Relaxed crystal structures

Fe5N (P-6m2), relaxed in r2SCAN:
{"group": "P-6m2", "cell": {"a": 2.642, "c": 11.003}, "sites": [["Fe", "1a", 0, 0, 0], ["Fe", "2g", 0, 0, 0.3864], ["Fe", "2h", "1/3", "2/3", 0.1936], ["N", "1d", "1/3", "2/3", 0.5]]}

Fe5N (C2/m), relaxed in r2SCAN:
{"group": "I2/m", "cell": {"a": 5.311, "b": 3.938, "c": 6.283, "beta": 95.77}, "sites": [["N", "2a", 0, 0, 0], ["Fe", "2b", 0, 0.5, 0], ["Fe", "4i", 0.3379, 0, 0.1146], ["Fe", "4i", 0.1029, 0, 0.7069]]}

Fe5N (C2221), relaxed in r2SCAN:
{"group": "C222_1", "cell": {"a": 13.986, "b": 4.316, "c": 4.373}, "sites": [["N", "4a", 0.3987, 0, 0], ["Fe", "4b", 0, 0.2975, 0.25], ["Fe", "8c", 0.2007, 0.2805, 0.2644], ["Fe", "8c", 0.3986, 0.3136, 0.2886]]}

Fe5N (C2/c), relaxed in r2SCAN:
{"group": "C2/c", "cell": {"a": 4.406, "b": 13.943, "c": 5.705, "beta": 130.87}, "sites": [["N", "4e", 0, 0.9033, 0.25], ["Fe", "4a", 0, 0, 0], ["Fe", "8f", 0.568, 0.8966, 0.5359], ["Fe", "8f", 0.024, 0.799, 0.0212]]}

Fe5N (P2/m), relaxed in r2SCAN:
{"group": "P2/m", "cell": {"a": 5.157, "b": 3.926, "c": 17.607, "beta": 131.74}, "sites": [["N", "2m", 0.0418, 0, 0.189], ["N", "2m", 0.018, 0, 0.3959], ["Fe", "2m", 0.0217, 0, 0.0794], ["Fe", "2m", 0.0732, 0, 0.2996], ["Fe", "1c", 0, 0, 0.5], ["Fe", "1b", 0, 0.5, 0], ["Fe", "2n", 0.0451, 0.5, 0.1874], ["Fe", "2n", 0.0333, 0.5, 0.3972], ["Fe", "2m", 0.5367, 0, 0.0977], ["Fe", "2m", 0.5388, 0, 0.2844], ["Fe", "1g", 0.5, 0, 0.5], ["Fe", "1e", 0.5, 0.5, 0], ["Fe", "2n", 0.5535, 0.5, 0.1924], ["Fe", "2n", 0.5368, 0.5, 0.3964]]}

Fe5N (P2/m), relaxed in r2SCAN:
{"group": "P2/m", "cell": {"a": 8.574, "b": 3.903, "c": 7.993, "beta": 94.28}, "sites": [["N", "2m", 0.1847, 0, 0.3748], ["N", "2m", 0.4042, 0, 0.7881], ["Fe", "2m", 0.0788, 0, 0.1593], ["Fe", "2m", 0.2988, 0, 0.5797], ["Fe", "1d", 0.5, 0, 0], ["Fe", "1b", 0, 0.5, 0], ["Fe", "2n", 0.1839, 0.5, 0.3681], ["Fe", "2n", 0.4026, 0.5, 0.7908], ["Fe", "2m", 0.7976, 0, 0.1099], ["Fe", "1c", 0, 0, 0.5], ["Fe", "2m", 0.3887, 0, 0.2858], ["Fe", "2n", 0.8917, 0.5, 0.3031], ["Fe", "2n", 0.2986, 0.5, 0.0843], ["Fe", "1h", 0.5, 0.5, 0.5]]}

Fe5N (P2/m), relaxed in r2SCAN:
{"group": "P2/m", "cell": {"a": 5.147, "b": 3.915, "c": 42.778, "beta": 112.47}, "sites": [["N", "2m", 0.0884, 0, 0.0629], ["N", "2m", 0.2661, 0, 0.1888], ["N", "2m", -0.0202, 0, 0.2576], ["N", "2m", -0.2923, 0, 0.327], ["N", "2m", 0.4204, 0, 0.3962], ["N", "2m", 0.1351, 0, 0.4653], ["Fe", "2m", 0.2886, 0, 0.0324], ["Fe", "2m", -0.1125, 0, 0.0934], ["Fe", "2m", -0.0796, 0, 0.1522], ["Fe", "2m", 0.0858, 0, 0.2204], ["Fe", "2m", -0.149, 0, 0.2928], ["Fe", "2m", 0.0763, 0, 0.3601], ["Fe", "2m", 0.2505, 0, 0.4289], ["Fe", "1c", 0, 0, 0.5], ["Fe", "1b", 0, 0.5, 0], ["Fe", "2n", 0.0879, 0.5, 0.0629], ["Fe", "2n", 0.1745, 0.5, 0.1257], ["Fe", "2n", 0.2561, 0.5, 0.1882], ["Fe", "2n", -0.0295, 0.5, 0.258], ["Fe", "2n", 0.224, 0.5, 0.3268], ["Fe", "2n", -0.0822, 0.5, 0.3961], ["Fe", "2n", 0.126, 0.5, 0.4655], ["Fe", "2m", 0.747, 0, 0.0264], ["Fe", "2m", 0.4295, 0, 0.0994], ["Fe", "2m", 0.4656, 0, 0.1583], ["Fe", "2m", 0.6029, 0, 0.2256], ["Fe", "2m", 0.3483, 0, 0.2916], ["Fe", "2m", 0.5867, 0, 0.3631], ["Fe", "2m", 0.7632, 0, 0.4324], ["Fe", "1g", 0.5, 0, 0.5], ["Fe", "1e", 0.5, 0.5, 0], ["Fe", "2n", 0.588, 0.5, 0.0629], ["Fe", "2n", 0.6756, 0.5, 0.126], ["Fe", "2n", 0.7641, 0.5, 0.1898], ["Fe", "2n", 0.4647, 0.5, 0.2578], ["Fe", "2n", 0.7187, 0.5, 0.3269], ["Fe", "2n", 0.4187, 0.5, 0.396], ["Fe", "2n", 0.6202, 0.5, 0.4654]]}

Fe5N (Pmma), relaxed in r2SCAN:
{"group": "Pmma", "cell": {"a": 26.16, "b": 3.92, "c": 5.156}, "sites": [["N", "4i", 0.0949, 0, 0.6117], ["N", "4i", 0.1979, 0, 0.1197], ["Fe", "4i", 0.0397, 0, 0.8408], ["Fe", "4i", 0.1513, 0, 0.3953], ["Fe", "2e", 0.25, 0, 0.8421], ["Fe", "2b", 0, 0.5, 0], ["Fe", "4j", 0.0934, 0.5, 0.6209], ["Fe", "4j", 0.1998, 0.5, 0.1228], ["Fe", "4i", 0.0495, 0, 0.3138], ["Fe", "4i", 0.1427, 0, 0.8931], ["Fe", "2e", 0.25, 0, 0.3839], ["Fe", "2d", 0, 0.5, 0.5], ["Fe", "4j", 0.0969, 0.5, 0.117], ["Fe", "4j", 0.1978, 0.5, 0.6301]]}

Fe5N (Pbam), relaxed in r2SCAN:
{"group": "Pbam", "cell": {"a": 26.019, "b": 5.162, "c": 3.954}, "sites": [["N", "4g", 0.0951, 0.6104, 0], ["N", "4g", 0.1985, 0.1134, 0], ["Fe", "4g", 0.0396, 0.8408, 0], ["Fe", "4g", 0.1526, 0.3983, 0], ["Fe", "4g", 0.2431, 0.8244, 0], ["Fe", "2b", 0, 0, 0.5], ["Fe", "4h", 0.0944, 0.6223, 0.5], ["Fe", "4h", 0.199, 0.114, 0.5], ["Fe", "4g", 0.0492, 0.3156, 0], ["Fe", "4g", 0.1406, 0.8985, 0], ["Fe", "2d", 0, 0.5, 0.5], ["Fe", "4h", 0.0962, 0.1227, 0.5], ["Fe", "4h", 0.1982, 0.6123, 0.5]]}
